Relaxed structures: Im-3m Li(110) on Fm-3m NiSi2(110)

9 cells of Li(110) on 4 of NiSi2(110), with [1-11] along [1-1-1]; the film is strained by +3.1% and +3.1% in the plane and −2.5% along its normal. The learned potential PET-MAD placed the film on the substrate, for up to three pairs of terminations. DFT then relaxed up to 6 Å on each side of the interface, with the rest of the substrate held and the rest of the film rigid, and the same atoms of each slab alone.

The interface (Li45Ni28Si56), relaxed in r2SCAN+rVV10:
129
Lattice="7.6007 5.3745 0 -7.6007 5.3745 0 0 0 38.4" pbc="T T F"
Si -1.896 1.429 7.688
Si 1.904 1.429 7.688
Si -1.895 3.952 7.686
Si 1.905 3.952 7.686
Si -1.896 6.804 7.688
Si 1.904 6.804 7.688
Si -1.895 9.327 7.686
Si 1.905 9.327 7.686
Ni 0.003 0.004 7.798
Ni -3.797 5.379 7.798
Ni 0.003 5.379 7.798
Ni 3.804 5.379 7.798
Si 0.002 1.353 9.585
Si -3.799 4.027 9.584
Si 0.001 4.027 9.584
Si 3.802 4.027 9.584
Si -3.798 6.728 9.585
Si 0.002 6.728 9.585
Si 3.803 6.728 9.585
Si 0.002 9.401 9.584
Ni -1.899 2.69 9.737
Ni 1.902 2.69 9.737
Ni -1.899 8.064 9.737
Ni 1.902 8.064 9.737
Ni 0 0.001 11.528
Si -5.701 4.046 11.536
Si -1.9 4.046 11.536
Si 1.9 4.046 11.536
Si 5.7 4.046 11.536
Ni -3.801 5.376 11.528
Ni 0 5.376 11.528
Ni 3.8 5.376 11.528
Si -5.7 6.704 11.535
Si -1.9 6.704 11.535
Si 1.901 6.704 11.535
Si 5.701 6.704 11.535
Si 0 1.344 13.414
Ni -1.9 2.687 13.414
Ni 1.9 2.687 13.414
Si -3.8 4.031 13.414
Si 0 4.031 13.414
Si 3.8 4.031 13.414
Si -3.8 6.718 13.414
Si 0 6.718 13.414
Si 3.8 6.718 13.414
Ni -1.9 8.062 13.414
Ni 1.9 8.062 13.414
Si 0 9.405 13.414
Ni 0.001 0.001 15.287
Si 1.9 1.342 15.316
Si -5.7 4.031 15.318
Si -1.901 4.032 15.315
Si 1.898 4.027 15.319
Si 5.702 4.035 15.308
Ni -3.801 5.372 15.286
Ni 0.004 5.375 15.299
Ni 3.797 5.373 15.301
Si -1.901 6.712 15.307
Si 1.902 6.721 15.319
Si 5.701 6.717 15.315
Si -0.004 1.322 17.231
Ni -1.901 2.687 17.171
Ni 1.892 2.675 17.181
Si -3.797 4.05 17.229
Si 3.794 4.044 17.243
Si 0.001 4.051 17.249
Si -3.8 6.711 17.214
Si 0.009 6.701 17.243
Ni -1.899 8.06 17.151
Ni 1.909 8.071 17.183
Si 0.001 9.412 17.218
Si 3.8 6.694 17.251
Ni -3.779 5.397 19.014
Ni -0.022 10.727 19.02
Ni 0.01 5.381 19.07
Ni 3.795 5.36 19.072
Si -1.894 9.338 19.147
Si -1.886 1.376 19.157
Si 1.888 1.36 19.235
Si -1.917 3.997 19.167
Si 1.893 3.966 19.154
Si -1.904 6.778 19.15
Si 1.909 6.773 19.153
Si 1.917 9.387 19.238
Li -0.09 2.844 20.705
Li 3.777 2.752 20.716
Li 3.886 7.873 20.701
Li 0.035 7.989 20.707
Li 5.351 5.312 21.23
Li -1.487 5.439 21.237
Li 1.913 5.367 21.242
Li -4.317 5.212 21.375
Li -6.985 5.497 21.368
Li 1.364 2.907 23.478
Li 2.514 7.753 23.494
Li -3.076 7.087 23.645
Li -0.653 8.955 23.64
Li -1.264 1.296 23.691
Li -2.451 3.986 23.671
Li 3.732 4.873 23.725
Li 0.138 5.791 23.736
Li -5.661 5.326 23.936
Li 0.245 0.538 26.062
Li 2.779 2.329 26.062
Li -0.6 3.523 26.062
Li 5.312 4.121 26.062
Li -3.978 4.718 26.062
Li 1.934 5.315 26.062
Li -1.444 6.509 26.062
Li 4.468 7.107 26.062
Li 1.089 8.301 26.062
Li -1.45 1.125 28.436
Li 1.084 2.916 28.436
Li -2.294 4.111 28.436
Li 3.618 4.708 28.436
Li -5.672 5.305 28.436
Li 0.239 5.902 28.436
Li -3.139 7.096 28.436
Li 2.773 7.694 28.436
Li -0.605 8.888 28.436
Li 0.235 0.535 30.762
Li 2.769 2.326 30.762
Li -0.609 3.52 30.762
Li 5.303 4.118 30.762
Li -3.987 4.715 30.762
Li 1.924 5.312 30.762
Li -1.454 6.506 30.762
Li 4.458 7.103 30.762
Li 1.08 8.298 30.762

The strained slab of Im-3m Li(110) alone (Li45), relaxed in r2SCAN+rVV10:
45
Lattice="7.6007 5.3745 0 -7.6007 5.3745 0 0 0 22.4" pbc="T T F"
Li 0.242 0.529 6.502
Li 2.776 2.321 6.502
Li -0.602 3.515 6.502
Li 5.309 4.112 6.502
Li -3.981 4.709 6.502
Li 1.931 5.307 6.502
Li -1.447 6.501 6.502
Li 4.465 7.098 6.502
Li 1.087 8.292 6.502
Li -1.442 1.122 8.828
Li 1.092 2.913 8.828
Li -2.286 4.108 8.828
Li 3.626 4.705 8.828
Li -5.664 5.302 8.828
Li 0.247 5.899 8.828
Li -3.131 7.094 8.828
Li 2.781 7.691 8.828
Li -0.597 8.885 8.828
Li 0.252 0.531 11.198
Li 2.786 2.323 11.198
Li -0.593 3.517 11.198
Li 5.319 4.114 11.198
Li -3.971 4.712 11.198
Li 1.941 5.309 11.198
Li -1.437 6.503 11.198
Li 4.475 7.1 11.198
Li 1.097 8.295 11.198
Li -1.442 1.119 13.571
Li 1.091 2.91 13.571
Li -2.287 4.104 13.571
Li 3.625 4.702 13.571
Li -5.665 5.299 13.571
Li 0.247 5.896 13.571
Li -3.132 7.09 13.571
Li 2.78 7.687 13.571
Li -0.598 8.882 13.571
Li 0.242 0.528 15.898
Li 2.776 2.32 15.898
Li -0.602 3.514 15.898
Li 5.31 4.112 15.898
Li -3.98 4.709 15.898
Li 1.931 5.306 15.898
Li -1.447 6.5 15.898
Li 4.465 7.097 15.898
Li 1.087 8.292 15.898
